Relaxed structures: Sc2PCl3

In Sc2PCl3, one P atom in 4 was replaced by S or Se. All runs used one cell of 24 atoms, in which the atoms and the lattice relaxed.

Sc2PCl3 (P4/mmm), relaxed in PBE (GPAW):
{"group": "P4/mmm", "cell": {"a": 5.229, "c": 5.001}, "sites": [["Cl", "1a", 0, 0, 0], ["Cl", "2e", 0, 0.5, 0.5], ["P", "1c", 0.5, 0.5, 0], ["Sc", "2f", 0, 0.5, 0]]}

S substituting for P in Sc2PCl3 (P4/mmm), 1 in 4, relaxed in PBE (GPAW):
{"group": "I4/mmm", "cell": {"a": 10.436, "c": 10.004}, "sites": [["Cl", "8h", 0.2496, 0.2496, 0], ["Cl", "16n", 0, 0.2473, 0.2484], ["P", "2b", 0, 0, 0.5], ["P", "4c", 0, 0.5, 0], ["S", "2a", 0, 0, 0], ["Sc", "8i", 0, 0.2554, 0], ["Sc", "8j", 0, 0.2484, 0.5]]}

Se substituting for P in Sc2PCl3 (P4/mmm), 1 in 4, relaxed in PBE (GPAW):
{"group": "I4/mmm", "cell": {"a": 10.513, "c": 10.001}, "sites": [["Cl", "8h", 0.2497, 0.2497, 0.5], ["Cl", "16n", 0, 0.2491, 0.2491], ["P", "2b", 0, 0, 0.5], ["P", "4c", 0, 0.5, 0], ["Sc", "8i", 0, 0.2607, 0], ["Sc", "8j", 0, 0.247, 0.5], ["Se", "2a", 0, 0, 0]]}
